Relaxed structures: Fm-3m LaMg3(100) on Pnma Co2Si(001)

4 cells of LaMg3(100) on 6 of Co2Si(001), with [001] along [010]; the film is strained by −2.0% and −3.7% in the plane and +3.3% along its normal. The learned potential PET-MAD placed the film on the substrate, for up to three pairs of terminations. DFT then relaxed up to 6 Å on each side of the interface, with the rest of the substrate held and the rest of the film rigid, and the same atoms of each slab alone.

The interface (96 Co, 16 La, 48 Mg and 48 Si atoms), relaxed in r2SCAN+rVV10:
208
Lattice="7.3186 0 0 0 14.3931 0 0 0 43.2" pbc="T T F"
Co 0.914 1.403 7.593
Co 4.573 1.403 7.593
Co 0.914 6.2 7.593
Co 4.573 6.2 7.593
Co 0.914 10.998 7.593
Co 4.573 10.998 7.593
Si 0.912 3.732 7.745
Si 4.571 3.732 7.745
Si 0.912 8.529 7.745
Si 4.571 8.529 7.745
Si 0.912 13.327 7.745
Si 4.571 13.327 7.745
Co 2.743 0.183 8.508
Co 6.402 0.183 8.508
Co 2.743 4.981 8.508
Co 6.402 4.981 8.508
Co 2.743 9.779 8.508
Co 6.402 9.779 8.508
Co 2.741 2.614 8.863
Co 6.401 2.614 8.863
Co 2.741 7.412 8.863
Co 6.401 7.412 8.863
Co 2.741 12.209 8.863
Co 6.401 12.209 8.863
Si 0.913 1.503 9.777
Si 4.573 1.503 9.777
Si 0.913 6.301 9.777
Si 4.573 6.301 9.777
Si 0.913 11.098 9.777
Si 4.573 11.098 9.777
Co 0.914 3.973 10.039
Co 4.573 3.973 10.039
Co 0.914 8.771 10.039
Co 4.573 8.771 10.039
Co 0.914 13.568 10.039
Co 4.573 13.568 10.039
Co 2.743 0.811 10.879
Co 6.402 0.811 10.879
Co 2.743 5.609 10.879
Co 6.402 5.609 10.879
Co 2.743 10.407 10.879
Co 6.402 10.407 10.879
Si 2.745 3.324 11.162
Si 6.404 3.324 11.162
Si 2.745 8.122 11.162
Si 6.404 8.122 11.162
Si 2.745 12.92 11.162
Si 6.404 12.92 11.162
Co 0.915 2.221 11.979
Co 4.574 2.221 11.979
Co 0.915 7.018 11.979
Co 4.574 7.018 11.979
Co 0.915 11.816 11.979
Co 4.574 11.816 11.979
Co 0.914 4.617 12.411
Co 4.574 4.617 12.411
Co 0.914 9.415 12.411
Co 4.574 9.415 12.411
Co 0.914 14.213 12.411
Co 4.574 14.213 12.411
Si 2.744 0.953 13.177
Si 6.404 0.953 13.177
Si 2.744 5.751 13.177
Si 6.404 5.751 13.177
Si 2.744 10.549 13.177
Si 6.404 10.549 13.177
Co 2.744 3.225 13.463
Co 6.404 3.225 13.463
Co 2.744 8.023 13.463
Co 6.404 8.023 13.463
Co 2.744 12.82 13.463
Co 6.404 12.82 13.463
Co 0.915 1.573 14.368
Co 4.574 1.573 14.368
Co 0.915 6.37 14.368
Co 4.574 6.37 14.368
Co 0.915 11.168 14.368
Co 4.574 11.168 14.368
Si 0.915 3.844 14.654
Si 4.574 3.844 14.654
Si 0.915 8.642 14.654
Si 4.574 8.642 14.654
Si 0.915 13.44 14.654
Si 4.574 13.44 14.654
Co 2.744 0.201 15.43
Co 6.404 0.201 15.43
Co 2.748 4.994 15.438
Co 6.401 4.994 15.438
Co 2.747 9.797 15.443
Co 6.401 9.797 15.443
Co 2.744 2.605 15.879
Co 6.404 2.605 15.879
Co 2.752 7.397 15.871
Co 6.397 7.397 15.871
Co 2.742 12.19 15.866
Co 6.407 12.19 15.866
Si 0.915 1.476 16.67
Si 4.574 1.476 16.676
Si 0.915 6.254 16.658
Si 4.574 6.257 16.688
Si 0.915 11.074 16.698
Si 4.574 11.056 16.673
Co 0.915 8.79 16.938
Co 4.574 13.575 16.942
Co 0.915 3.962 16.963
Co 4.574 3.965 16.965
Co 4.574 8.788 16.975
Co 0.915 13.583 16.951
Co 2.744 0.83 17.8
Co 6.405 0.831 17.8
Co 2.733 5.625 17.813
Co 6.416 5.625 17.813
Co 2.744 10.437 17.851
Co 6.405 10.437 17.851
Si 2.746 8.118 18.101
Si 6.403 8.118 18.101
Si 2.738 12.896 18.081
Si 6.411 12.896 18.081
Si 2.74 3.338 18.193
Si 6.409 3.338 18.193
Co 0.915 2.166 19.011
Co 4.575 2.202 19.01
Co 0.915 6.982 18.987
Co 4.575 6.96 19.011
Co 4.575 11.791 19.009
Co 0.915 11.784 19.071
Co 0.916 9.399 19.32
Co 4.575 14.191 19.304
Co 0.916 4.568 19.36
Co 4.575 4.613 19.361
Co 4.575 9.431 19.421
Co 0.915 14.219 19.388
Si 2.805 1.016 20.019
Si 6.344 1.016 20.019
Si 2.673 5.801 20.059
Si 6.477 5.801 20.059
Si 2.721 10.603 20.154
Si 6.429 10.603 20.154
Co 2.741 12.993 20.33
Co 6.408 12.992 20.331
Co 2.822 8.07 20.355
Co 6.327 8.07 20.355
Co 2.732 3.288 20.502
Co 6.417 3.288 20.502
Mg 4.575 1.78 22.004
La 0.916 8.424 21.952
La 4.576 12.349 22.024
Mg 0.916 4.743 22.103
Mg 0.916 12.184 22.056
La 0.916 1.329 22.174
La 4.575 5.226 22.214
Mg 4.575 8.749 22.231
Mg 2.761 3.243 24.053
Mg 6.39 3.244 24.053
Mg 2.694 10.433 24.087
Mg 6.458 10.433 24.087
Mg 2.679 6.912 24.208
Mg 6.471 6.911 24.208
Mg 2.776 13.993 24.181
Mg 6.375 13.993 24.181
La 4.575 1.46 26.004
La 0.916 5.015 26.009
La 4.575 8.666 26.029
Mg 0.916 1.449 26.056
Mg 4.575 5.042 26.05
Mg 0.916 8.661 26.116
La 0.916 12.233 26.067
Mg 4.575 12.227 26.072
Mg 2.746 3.244 27.977
Mg 6.405 3.244 27.977
Mg 2.746 6.843 27.977
Mg 6.405 6.843 27.977
Mg 2.746 10.441 27.977
Mg 6.405 10.441 27.977
Mg 2.746 14.039 27.977
Mg 6.405 14.039 27.977
La 0.916 1.445 29.905
Mg 4.575 1.445 29.905
Mg 0.916 5.044 29.905
La 4.575 5.044 29.905
La 0.916 8.642 29.905
Mg 4.575 8.642 29.905
Mg 0.916 12.24 29.905
La 4.575 12.24 29.905
Mg 2.75 3.244 31.786
Mg 6.411 3.246 31.786
Mg 2.752 6.845 31.786
Mg 6.409 6.843 31.786
Mg 2.75 10.441 31.786
Mg 6.411 10.443 31.786
Mg 2.752 14.041 31.786
Mg 6.409 14.039 31.786
Mg 0.919 1.444 33.696
La 4.578 1.447 33.698
La 0.919 5.046 33.698
Mg 4.578 5.042 33.696
Mg 0.919 8.641 33.696
La 4.578 8.644 33.698
La 0.919 12.242 33.698
Mg 4.578 12.239 33.696
Mg 6.404 3.24 35.741
Mg 2.754 3.252 35.743
Mg 2.744 6.839 35.741
Mg 6.413 6.85 35.743
Mg 2.754 10.448 35.743
Mg 6.404 10.437 35.741
Mg 2.744 14.035 35.741
Mg 6.413 14.046 35.743

The strained slab of Fm-3m LaMg3(100) alone (16 La and 48 Mg atoms), relaxed in r2SCAN+rVV10:
64
Lattice="7.3186 0 0 0 14.3931 0 0 0 26.88" pbc="T T F"
La 0.91 8.658 6.643
La 0.913 1.449 6.651
La 4.574 5.062 6.662
La 4.573 12.237 6.676
Mg 4.576 1.446 6.92
Mg 0.917 5.051 6.923
Mg 4.577 8.651 6.939
Mg 0.917 12.245 6.922
Mg 2.751 3.248 8.667
Mg 6.405 3.25 8.669
Mg 2.735 6.859 8.675
Mg 6.419 6.855 8.675
Mg 2.73 10.437 8.68
Mg 6.423 10.44 8.682
Mg 6.412 14.049 8.674
Mg 2.743 14.051 8.676
Mg 0.918 1.449 10.57
La 4.575 1.452 10.611
La 0.916 5.047 10.61
Mg 4.577 5.048 10.564
Mg 0.917 8.641 10.583
La 4.575 8.649 10.61
La 0.915 12.25 10.615
Mg 4.577 12.239 10.558
Mg 2.748 3.248 12.471
Mg 6.407 3.248 12.471
Mg 2.748 6.846 12.471
Mg 6.407 6.846 12.471
Mg 2.748 10.445 12.471
Mg 6.407 10.445 12.471
Mg 2.748 14.043 12.471
Mg 6.407 14.043 12.471
La 0.918 1.449 14.399
Mg 4.578 1.449 14.399
Mg 0.918 5.047 14.399
La 4.578 5.047 14.399
La 0.918 8.646 14.399
Mg 4.578 8.646 14.399
Mg 0.918 12.244 14.399
La 4.578 12.244 14.399
Mg 2.752 3.248 16.28
Mg 6.413 3.25 16.28
Mg 2.754 6.848 16.28
Mg 6.412 6.846 16.28
Mg 2.752 10.445 16.28
Mg 6.413 10.447 16.28
Mg 2.754 14.045 16.28
Mg 6.412 14.043 16.28
Mg 0.921 1.448 18.19
La 4.581 1.451 18.193
La 0.921 5.049 18.193
Mg 4.581 5.046 18.19
Mg 0.921 8.644 18.19
La 4.581 8.648 18.193
La 0.921 12.246 18.193
Mg 4.581 12.243 18.19
Mg 6.406 3.244 20.235
Mg 2.756 3.255 20.237
Mg 2.747 6.842 20.235
Mg 6.415 6.854 20.237
Mg 6.406 10.441 20.235
Mg 2.756 10.452 20.237
Mg 2.747 14.039 20.235
Mg 6.415 14.05 20.237

The interface (96 Co, 16 La, 48 Mg and 48 Si atoms), relaxed in r2SCAN+rVV10:
208
Lattice="7.3186 0 0 0 14.3931 0 0 0 40.96" pbc="T T F"
Co 0.914 1.403 6.735
Co 4.573 1.403 6.735
Co 0.914 6.2 6.735
Co 4.573 6.2 6.735
Co 0.914 10.998 6.735
Co 4.573 10.998 6.735
Si 0.912 3.732 6.887
Si 4.571 3.732 6.887
Si 0.912 8.529 6.887
Si 4.571 8.529 6.887
Si 0.912 13.327 6.887
Si 4.571 13.327 6.887
Co 2.743 0.183 7.651
Co 6.402 0.183 7.651
Co 2.743 4.981 7.651
Co 6.402 4.981 7.651
Co 2.743 9.779 7.651
Co 6.402 9.779 7.651
Co 2.741 2.614 8.005
Co 6.401 2.614 8.005
Co 2.741 7.412 8.005
Co 6.401 7.412 8.005
Co 2.741 12.209 8.005
Co 6.401 12.209 8.005
Si 0.913 1.503 8.919
Si 4.573 1.503 8.919
Si 0.913 6.301 8.919
Si 4.573 6.301 8.919
Si 0.913 11.098 8.919
Si 4.573 11.098 8.919
Co 0.914 3.973 9.181
Co 4.573 3.973 9.181
Co 0.914 8.771 9.181
Co 4.573 8.771 9.181
Co 0.914 13.568 9.181
Co 4.573 13.568 9.181
Co 2.743 0.811 10.021
Co 6.402 0.811 10.021
Co 2.743 5.609 10.021
Co 6.402 5.609 10.021
Co 2.743 10.407 10.021
Co 6.402 10.407 10.021
Si 2.745 3.324 10.304
Si 6.404 3.324 10.304
Si 2.745 8.122 10.304
Si 6.404 8.122 10.304
Si 2.745 12.92 10.304
Si 6.404 12.92 10.304
Co 0.915 2.221 11.121
Co 4.574 2.221 11.121
Co 0.915 7.018 11.121
Co 4.574 7.018 11.121
Co 0.915 11.816 11.121
Co 4.574 11.816 11.121
Co 0.914 4.617 11.553
Co 4.574 4.617 11.553
Co 0.914 9.415 11.553
Co 4.574 9.415 11.553
Co 0.914 14.213 11.553
Co 4.574 14.213 11.553
Si 2.744 0.953 12.319
Si 6.404 0.953 12.319
Si 2.744 5.751 12.319
Si 6.404 5.751 12.319
Si 2.744 10.549 12.319
Si 6.404 10.549 12.319
Co 2.744 3.225 12.605
Co 6.404 3.225 12.605
Co 2.744 8.023 12.605
Co 6.404 8.023 12.605
Co 2.744 12.82 12.605
Co 6.404 12.82 12.605
Co 0.915 1.573 13.51
Co 4.574 1.573 13.51
Co 0.915 6.37 13.51
Co 4.574 6.37 13.51
Co 0.915 11.168 13.51
Co 4.574 11.168 13.51
Si 0.915 3.844 13.796
Si 4.574 3.844 13.796
Si 0.915 8.642 13.796
Si 4.574 8.642 13.796
Si 0.915 13.44 13.796
Si 4.574 13.44 13.796
Co 2.744 0.201 14.574
Co 6.404 0.203 14.582
Co 2.744 4.998 14.568
Co 6.404 5.002 14.58
Co 2.744 9.804 14.587
Co 6.404 9.801 14.58
Co 2.744 2.603 15.008
Co 6.404 2.604 15.021
Co 2.744 7.406 15.015
Co 6.404 7.407 15.006
Co 2.744 12.201 15.024
Co 6.404 12.195 15.012
Si 0.912 1.468 15.816
Si 4.577 1.468 15.816
Si 0.911 6.273 15.816
Si 4.578 6.274 15.817
Si 0.92 11.069 15.824
Si 4.569 11.069 15.824
Co 0.903 3.974 16.08
Co 4.586 3.974 16.08
Co 0.924 8.786 16.098
Co 4.565 8.786 16.098
Co 0.925 13.579 16.111
Co 4.564 13.579 16.11
Co 2.744 0.841 16.948
Co 2.745 5.625 16.918
Co 6.404 0.834 16.964
Co 6.403 5.645 16.952
Co 2.745 10.438 16.991
Co 6.403 10.44 16.964
Si 6.403 8.124 17.244
Si 6.404 12.912 17.235
Si 2.745 3.33 17.266
Si 6.404 3.35 17.346
Si 2.745 8.133 17.295
Si 2.744 12.927 17.307
Co 0.914 2.187 18.138
Co 4.575 2.187 18.137
Co 0.913 6.974 18.143
Co 4.576 6.974 18.147
Co 0.912 11.789 18.158
Co 4.577 11.789 18.157
Co 0.907 4.6 18.426
Co 4.582 4.6 18.427
Co 0.905 9.397 18.487
Co 4.583 9.397 18.488
Co 0.907 14.204 18.552
Co 4.583 14.204 18.551
Si 2.744 5.804 19.131
Si 2.745 0.996 19.163
Si 6.404 1.03 19.199
Si 6.404 5.778 19.235
Si 6.404 10.58 19.22
Si 2.744 10.563 19.293
Co 6.407 8.013 19.52
Co 6.403 12.964 19.51
Co 2.744 3.354 19.559
Co 2.741 8.034 19.55
Co 2.746 12.955 19.57
Co 6.404 3.353 19.677
Mg 0.998 1.951 20.841
Mg 4.491 1.955 20.84
Mg 0.906 11.921 20.847
Mg 4.584 11.915 20.846
Mg 1.035 4.908 20.958
Mg 4.454 4.912 20.959
Mg 0.902 8.904 21.012
Mg 4.586 8.894 21.009
La 6.401 14.08 22.171
Mg 2.744 14.077 22.527
La 6.406 6.909 22.647
Mg 2.744 6.952 22.761
Mg 6.404 3.338 22.875
Mg 6.403 10.494 22.975
La 2.745 10.542 23.073
La 2.744 3.295 23.158
Mg 0.758 1.319 24.597
Mg 4.73 1.32 24.598
Mg 0.783 12.477 24.647
Mg 4.706 12.477 24.649
Mg 0.85 5.222 24.728
Mg 4.639 5.223 24.727
Mg 0.857 8.637 24.735
Mg 4.633 8.635 24.735
Mg 2.745 3.321 26.657
La 6.404 3.321 26.657
La 2.745 6.919 26.657
Mg 6.404 6.919 26.657
Mg 2.745 10.518 26.657
La 6.404 10.518 26.657
La 2.745 14.116 26.657
Mg 6.404 14.116 26.657
Mg 0.915 1.522 28.586
Mg 4.574 1.522 28.586
Mg 0.915 5.12 28.586
Mg 4.574 5.12 28.586
Mg 0.915 8.719 28.586
Mg 4.574 8.719 28.586
Mg 0.915 12.317 28.586
Mg 4.574 12.317 28.586
La 2.741 3.324 30.449
La 6.401 6.922 30.449
La 2.741 10.521 30.449
La 6.401 14.119 30.449
Mg 6.406 3.321 30.501
Mg 2.747 6.92 30.501
Mg 6.406 10.518 30.501
Mg 2.747 14.116 30.501
Mg 0.913 1.524 32.394
Mg 4.579 1.529 32.395
Mg 0.92 5.127 32.395
Mg 4.572 5.122 32.394
Mg 0.913 8.721 32.394
Mg 4.579 8.726 32.395
Mg 0.92 12.324 32.395
Mg 4.572 12.319 32.394
Mg 2.741 3.323 34.129
Mg 6.401 6.921 34.129
Mg 2.741 10.519 34.129
Mg 6.401 14.117 34.129
La 6.402 3.327 34.405
La 2.743 6.925 34.405
La 6.402 10.524 34.405
La 2.743 14.122 34.405

The strained slab of Fm-3m LaMg3(100) alone (16 La and 48 Mg atoms), relaxed in r2SCAN+rVV10:
64
Lattice="7.3186 0 0 0 14.3931 0 0 0 26.88" pbc="T T F"
Mg 0.911 1.542 6.63
Mg 4.573 1.546 6.63
Mg 0.914 5.144 6.63
Mg 4.571 5.14 6.63
Mg 0.911 8.738 6.63
Mg 4.573 8.743 6.63
Mg 0.914 12.341 6.63
Mg 4.571 12.337 6.63
La 2.742 3.343 8.722
Mg 6.402 3.343 8.663
Mg 2.743 6.941 8.663
La 6.401 6.941 8.722
La 2.742 10.54 8.722
Mg 6.402 10.54 8.663
Mg 2.743 14.138 8.663
La 6.401 14.138 8.722
Mg 0.913 1.543 10.603
Mg 4.571 1.544 10.603
Mg 0.912 5.142 10.603
Mg 4.572 5.141 10.603
Mg 0.913 8.74 10.603
Mg 4.571 8.74 10.603
Mg 0.912 12.338 10.603
Mg 4.572 12.338 10.603
Mg 2.742 3.342 12.486
La 6.401 3.342 12.486
La 2.742 6.94 12.486
Mg 6.401 6.94 12.486
Mg 2.742 10.538 12.486
La 6.401 10.538 12.486
La 2.742 14.137 12.486
Mg 6.401 14.137 12.486
Mg 0.912 1.543 14.414
Mg 4.571 1.543 14.414
Mg 0.912 5.141 14.414
Mg 4.571 5.141 14.414
Mg 0.912 8.739 14.414
Mg 4.571 8.739 14.414
Mg 0.912 12.338 14.414
Mg 4.571 12.338 14.414
La 2.739 3.345 16.277
Mg 6.404 3.342 16.329
Mg 2.744 6.94 16.329
La 6.398 6.943 16.277
La 2.739 10.541 16.277
Mg 6.404 10.539 16.329
Mg 2.744 14.137 16.329
La 6.398 14.14 16.277
Mg 0.91 1.545 18.222
Mg 4.577 1.55 18.224
Mg 0.917 5.148 18.224
Mg 4.569 5.143 18.222
Mg 0.91 8.741 18.222
Mg 4.577 8.746 18.224
Mg 0.917 12.345 18.224
Mg 4.569 12.34 18.222
Mg 2.739 3.343 19.958
Mg 6.398 6.941 19.958
Mg 2.739 10.54 19.958
Mg 6.398 14.138 19.958
La 6.4 3.348 20.233
La 2.74 6.946 20.233
La 6.4 10.544 20.233
La 2.74 14.143 20.233
